Relaxed point defects in BaAl5 (P6/mmm)

Each is one defect in a periodic cell, named by the atoms that it adds and removes. Nearby atoms may have rearranged, and its site needn't be the most stable one. Unless it was free, the lattice is the bulk crystal's, which may come from another functional.

One Ba vacancy (Al45Ba8), relaxed in r2SCAN:
53
Lattice="-8.8705 -5.1214 0 8.8705 -5.1214 0 0 0 12.939" pbc="T T T"
Al 0 -7.242 0
Ba -2.957 -5.121 0
Ba 2.957 -5.121 0
Al -6.271 -3.621 0
Al 6.271 -3.621 0
Al 0 -3.001 0
Al -2.599 -1.501 0
Al 2.599 -1.501 0
Al 0 -5.121 2.05
Al -4.435 -2.561 2.05
Al 4.435 -2.561 2.05
Al -1.502 -7.641 2.216
Al 1.502 -7.641 2.216
Al -5.866 -5.121 2.216
Al 5.866 -5.121 2.216
Al -1.502 -2.602 2.216
Al 1.502 -2.602 2.216
Ba 0 0 4.236
Al 0 -6.785 4.307
Ba -2.957 -5.121 4.318
Ba 2.957 -5.121 4.318
Al 0 -3.457 4.307
Al -5.876 -3.393 4.307
Al 5.876 -3.393 4.307
Al -2.994 -1.729 4.307
Al 2.994 -1.729 4.307
Al -1.469 -7.699 6.47
Al 1.469 -7.699 6.47
Al -5.933 -5.121 6.47
Al 0 -5.121 6.47
Al 5.933 -5.121 6.47
Al -4.435 -2.561 6.47
Al 4.435 -2.561 6.47
Al -1.469 -2.544 6.47
Al 1.469 -2.544 6.47
Al 0 -6.785 8.633
Ba -2.957 -5.121 8.621
Ba 2.957 -5.121 8.621
Al 0 -3.457 8.633
Al -5.876 -3.393 8.633
Al 5.876 -3.393 8.633
Al -2.994 -1.729 8.633
Al 2.994 -1.729 8.633
Ba 0 0 8.703
Al -1.502 -7.641 10.723
Al 1.502 -7.641 10.723
Al -5.866 -5.121 10.723
Al 5.866 -5.121 10.723
Al -1.502 -2.602 10.723
Al 1.502 -2.602 10.723
Al 0 -5.121 10.889
Al -4.435 -2.561 10.889
Al 4.435 -2.561 10.889

One Al vacancy (Al44Ba9), relaxed in r2SCAN:
53
Lattice="-8.8705 -5.1214 0 8.8705 -5.1214 0 0 0 12.939" pbc="T T T"
Ba 0 -10.17 0
Ba -2.894 -5.158 0
Ba 2.894 -5.158 0
Al -5.881 -3.433 0
Al 0 -3.376 0
Al 5.881 -3.433 0
Al -2.957 -1.707 0
Al 2.957 -1.707 0
Al -1.442 -7.661 2.119
Al 1.442 -7.661 2.119
Al 0 -5.163 2.119
Al -5.906 -5.134 2.159
Al 5.906 -5.134 2.159
Al -4.421 -2.561 2.159
Al 4.421 -2.561 2.159
Al -1.485 -2.548 2.159
Al 1.485 -2.548 2.159
Al -2.915 -8.511 4.292
Al 2.915 -8.511 4.292
Al 0 -6.829 4.31
Ba -2.971 -5.113 4.315
Ba 2.971 -5.113 4.315
Al 0 -3.463 4.292
Al -2.957 -1.707 4.312
Al 2.957 -1.707 4.312
Ba 0 -0.016 4.315
Al -4.42 -7.68 6.47
Al -1.463 -7.673 6.47
Al 1.463 -7.673 6.47
Al 4.42 -7.68 6.47
Al -5.923 -5.109 6.47
Al 0 -5.139 6.47
Al 5.923 -5.109 6.47
Al -1.473 -2.575 6.47
Al 1.473 -2.575 6.47
Al -2.915 -8.511 8.647
Al 2.915 -8.511 8.647
Al 0 -6.829 8.629
Ba -2.971 -5.113 8.624
Ba 2.971 -5.113 8.624
Al 0 -3.463 8.647
Al -2.957 -1.707 8.627
Al 2.957 -1.707 8.627
Ba 0 -0.016 8.624
Al -1.442 -7.661 10.82
Al 1.442 -7.661 10.82
Al 0 -5.163 10.82
Al -5.906 -5.134 10.78
Al 5.906 -5.134 10.78
Al -4.421 -2.561 10.78
Al 4.421 -2.561 10.78
Al -1.485 -2.548 10.78
Al 1.485 -2.548 10.78
